Relaxed surfaces of Ga2CoGeNi (P3m1)

Miller indices refer to the conventional cell with roughly a = 4.0 Å, c = 4.8 Å. A slab's termination, or an adsorbate's site, needn't be the most stable one. Unless it was free, the lattice is the bulk crystal's, which may come from another functional.

A (11-20) slab (4 Co, 8 Ga, 4 Ge and 4 Ni atoms), relaxed in RPBE:
20
Lattice="4.8671 0 0 0 7.1809 0 0 0 20.2389" pbc="T T F"
Ga 0.057 0.008 6.91
Ga 1.715 2.443 6.914
Ge 3.116 4.739 6.915
Ni 4.16 2.394 7.123
Co 0.65 4.825 7.069
Ge 3.096 1.196 9.04
Ga 1.724 5.965 9.029
Co 0.677 1.154 9.112
Ga 0.14 3.592 9.079
Ni 4.132 5.999 9.157
Ni 4.132 2.408 11.082
Co 0.677 4.744 11.127
Ga 0.14 0.002 11.16
Ga 1.724 2.374 11.21
Ge 3.096 4.787 11.199
Ni 4.16 5.984 13.116
Co 0.65 1.235 13.17
Ge 3.116 1.148 13.324
Ga 0.057 3.598 13.329
Ga 1.715 6.034 13.325

A (11-20) slab with H added as an adsorbate (8 Co, 16 Ga, 8 Ge, 1 H and 8 Ni atoms), relaxed in RPBE with the first 20 atoms held:
41
Lattice="4.8671 7.1809 0 -4.8671 7.1809 0 0 0 20.2389" pbc="T T F"
Ge -1.751 4.739 5.665
Ge 3.116 4.739 5.665
Ga -4.81 7.189 5.66
Ga 0.057 7.189 5.66
Ga -3.152 9.624 5.664
Ga 1.715 9.624 5.664
Co 0.65 4.825 5.819
Co 0.65 12.006 5.819
Ni -0.707 2.394 5.873
Ni -0.707 9.575 5.873
Ga 0.14 3.592 7.829
Ga -3.143 5.965 7.779
Ga 1.724 5.965 7.779
Ge -1.771 8.377 7.79
Ge 3.096 8.377 7.79
Ga 0.14 10.773 7.829
Co 0.677 1.154 7.862
Ni -0.735 5.999 7.907
Co 0.677 8.335 7.862
Ni -0.735 13.18 7.907
Ni -0.746 2.412 9.845
Co 0.681 4.76 9.898
Ge 3.122 4.762 9.891
Ga -4.725 7.18 9.908
Ga 0.138 7.176 9.908
Ga -3.168 9.566 9.922
Ni -0.737 9.571 9.859
Co 0.684 11.927 9.893
Ge -1.765 4.795 9.974
Ga 1.72 9.547 9.986
Co 0.62 1.224 11.923
Ni -0.652 6.01 11.944
Ni -0.681 13.165 11.874
Ga 1.777 5.911 12.017
Ge -1.815 8.432 12.018
Co 0.564 8.372 11.971
Ga 0.024 3.581 12.086
Ga -3.126 6.052 12.118
Ge 3.089 8.294 12.105
Ga 0.072 10.782 12.094
H 0.219 7.098 12.973

A (11-20) slab with H added as an adsorbate (8 Co, 16 Ga, 8 Ge, 1 H and 8 Ni atoms), relaxed in RPBE with the first 20 atoms held:
41
Lattice="4.8671 7.1809 0 -4.8671 7.1809 0 0 0 20.2389" pbc="T T F"
Ge -1.751 4.739 5.665
Ge 3.116 4.739 5.665
Ga -4.81 7.189 5.66
Ga 0.057 7.189 5.66
Ga -3.152 9.624 5.664
Ga 1.715 9.624 5.664
Co 0.65 4.825 5.819
Co 0.65 12.006 5.819
Ni -0.707 2.394 5.873
Ni -0.707 9.575 5.873
Ga 0.14 3.592 7.829
Ga -3.143 5.965 7.779
Ga 1.724 5.965 7.779
Ge -1.771 8.377 7.79
Ge 3.096 8.377 7.79
Ga 0.14 10.773 7.829
Co 0.677 1.154 7.862
Ni -0.735 5.999 7.907
Co 0.677 8.335 7.862
Ni -0.735 13.18 7.907
Ni -0.733 2.412 9.84
Ni -0.735 9.595 9.849
Ge -1.775 4.792 9.946
Co 0.701 4.756 9.904
Ge 3.099 4.767 9.9
Ga -4.747 7.172 9.929
Ga 0.102 7.188 9.893
Ga 1.723 9.554 9.921
Co 0.657 11.936 9.878
Ga -3.143 9.533 9.972
Co 0.636 1.224 11.932
Ni -0.717 5.984 11.866
Co 0.682 8.38 11.909
Ni -0.706 13.059 11.934
Ge 3.124 8.407 12.039
Ga 0.058 3.604 12.074
Ga -3.15 6.028 12.119
Ga 1.683 6.073 12.066
Ge -1.736 8.32 12.099
Ga 0.168 10.74 12.061
H 3.112 5.418 13.022

A (11-20) slab with H added as an adsorbate (8 Co, 16 Ga, 8 Ge, 1 H and 8 Ni atoms), relaxed in RPBE with the first 20 atoms held:
41
Lattice="4.8671 7.1809 0 -4.8671 7.1809 0 0 0 20.2389" pbc="T T F"
Ge -1.751 4.739 5.665
Ge 3.116 4.739 5.665
Ga -4.81 7.189 5.66
Ga 0.057 7.189 5.66
Ga -3.152 9.624 5.664
Ga 1.715 9.624 5.664
Co 0.65 4.825 5.819
Co 0.65 12.006 5.819
Ni -0.707 2.394 5.873
Ni -0.707 9.575 5.873
Ga 0.14 3.592 7.829
Ga -3.143 5.965 7.779
Ga 1.724 5.965 7.779
Ge -1.771 8.377 7.79
Ge 3.096 8.377 7.79
Ga 0.14 10.773 7.829
Co 0.677 1.154 7.862
Ni -0.735 5.999 7.907
Co 0.677 8.335 7.862
Ni -0.735 13.18 7.907
Ni -0.733 9.602 9.834
Ni -0.721 2.391 9.861
Ge -1.77 4.792 9.938
Co 0.668 4.753 9.879
Ga -4.734 7.184 9.919
Ga 0.156 7.19 9.907
Ga -3.14 9.575 9.946
Co 0.674 11.937 9.879
Ge 3.088 4.8 9.957
Ga 1.725 9.571 9.956
Ni -0.72 6.009 11.87
Co 0.646 8.421 11.927
Ni -0.723 13.154 11.868
Co 0.629 1.285 11.984
Ge -1.753 8.345 12.024
Ga 0.06 3.631 12.1
Ga -3.162 6.034 12.072
Ga 1.703 6.05 12.123
Ge 3.108 8.35 12.056
Ga 0.062 10.779 12.091
H -4.029 8.308 13.459

A (11-20) slab with OH added as an adsorbate (8 Co, 16 Ga, 8 Ge, 1 H, 8 Ni and 1 O atoms), relaxed in RPBE with the first 20 atoms held:
42
Lattice="4.8671 7.1809 0 -4.8671 7.1809 0 0 0 20.2389" pbc="T T F"
Ge -1.751 4.739 5.665
Ge 3.116 4.739 5.665
Ga -4.81 7.189 5.66
Ga 0.057 7.189 5.66
Ga -3.152 9.624 5.664
Ga 1.715 9.624 5.664
Co 0.65 4.825 5.819
Co 0.65 12.006 5.819
Ni -0.707 2.394 5.873
Ni -0.707 9.575 5.873
Ga 0.14 3.592 7.829
Ga -3.143 5.965 7.779
Ga 1.724 5.965 7.779
Ge -1.771 8.377 7.79
Ge 3.096 8.377 7.79
Ga 0.14 10.773 7.829
Co 0.677 1.154 7.862
Ni -0.735 5.999 7.907
Co 0.677 8.335 7.862
Ni -0.735 13.18 7.907
Ni -0.735 2.41 9.83
Ge -1.783 4.786 9.915
Ge 3.107 4.775 9.918
Ga -4.733 7.168 9.937
Ga 0.06 7.206 9.88
Ga 1.722 9.543 9.884
Ni -0.739 9.606 9.853
Co 0.659 11.935 9.874
Co 0.712 4.768 9.957
Ga -3.143 9.545 9.972
Ni -0.777 5.987 11.823
Co 0.647 1.248 11.926
Co 0.701 8.37 11.895
Ni -0.63 13.058 11.925
Ge 3.133 8.403 11.982
Ga 0.291 10.728 12.038
Ga -0.022 3.593 12.07
Ga 1.587 6.073 12.057
Ge -1.728 8.345 12.099
Ga -3.141 6.05 12.154
O 2.866 5.347 13.357
H 2.954 5.959 14.109

A (11-20) slab with OH added as an adsorbate (8 Co, 16 Ga, 8 Ge, 1 H, 8 Ni and 1 O atoms), relaxed in RPBE with the first 20 atoms held:
42
Lattice="4.8671 7.1809 0 -4.8671 7.1809 0 0 0 20.2389" pbc="T T F"
Ge -1.751 4.739 5.665
Ge 3.116 4.739 5.665
Ga -4.81 7.189 5.66
Ga 0.057 7.189 5.66
Ga -3.152 9.624 5.664
Ga 1.715 9.624 5.664
Co 0.65 4.825 5.819
Co 0.65 12.006 5.819
Ni -0.707 2.394 5.873
Ni -0.707 9.575 5.873
Ga 0.14 3.592 7.829
Ga -3.143 5.965 7.779
Ga 1.724 5.965 7.779
Ge -1.771 8.377 7.79
Ge 3.096 8.377 7.79
Ga 0.14 10.773 7.829
Co 0.677 1.154 7.862
Ni -0.735 5.999 7.907
Co 0.677 8.335 7.862
Ni -0.735 13.18 7.907
Ni -0.739 9.579 9.829
Co 0.671 4.707 9.903
Ge -1.792 4.842 9.903
Ge 3.099 4.795 9.94
Ga -4.673 7.18 9.928
Ga 0.184 7.168 9.885
Ga 1.727 9.568 9.93
Co 0.676 11.904 9.874
Ni -0.723 2.418 9.966
Ga -3.144 9.544 9.971
Ni -0.718 6.031 11.848
Co 0.667 8.405 11.896
Ni -0.715 13.153 11.853
Co 0.704 1.181 12.017
Ge -1.702 8.291 11.988
Ge 3.103 8.292 11.978
Ga -0.07 3.733 12.065
Ga -3.158 6.013 12.122
Ga 1.708 6.051 12.082
Ga 0.077 10.768 12.072
O 0.549 2.607 13.529
H 1.421 2.894 13.856

A (11-20) slab with OH added as an adsorbate (8 Co, 16 Ga, 8 Ge, 1 H, 8 Ni and 1 O atoms), relaxed in RPBE with the first 20 atoms held:
42
Lattice="4.8671 7.1809 0 -4.8671 7.1809 0 0 0 20.2389" pbc="T T F"
Ge -1.751 4.739 5.665
Ge 3.116 4.739 5.665
Ga -4.81 7.189 5.66
Ga 0.057 7.189 5.66
Ga -3.152 9.624 5.664
Ga 1.715 9.624 5.664
Co 0.65 4.825 5.819
Co 0.65 12.006 5.819
Ni -0.707 2.394 5.873
Ni -0.707 9.575 5.873
Ga 0.14 3.592 7.829
Ga -3.143 5.965 7.779
Ga 1.724 5.965 7.779
Ge -1.771 8.377 7.79
Ge 3.096 8.377 7.79
Ga 0.14 10.773 7.829
Co 0.677 1.154 7.862
Ni -0.735 5.999 7.907
Co 0.677 8.335 7.862
Ni -0.735 13.18 7.907
Ni -0.743 2.414 9.838
Ni -0.748 9.588 9.829
Co 0.668 4.727 9.873
Ge 3.078 4.773 9.916
Ga -4.69 7.193 9.884
Ga 0.122 7.172 9.886
Ga 1.72 9.533 9.943
Ge -1.787 4.778 9.965
Ga -3.148 9.552 9.968
Co 0.656 11.902 9.974
Ni 4.08 6.053 11.728
Ni -0.705 5.991 11.835
Co 0.657 1.229 11.911
Co 0.624 8.382 11.892
Ga 1.691 6.045 12.044
Ga 0.062 3.595 12.087
Ga -3.162 6.01 12.116
Ge -1.764 8.302 12.112
Ge 3.096 8.342 12.074
Ga 0.201 10.74 12.148
O 1.215 11.789 13.564
H 1.957 11.324 13.991
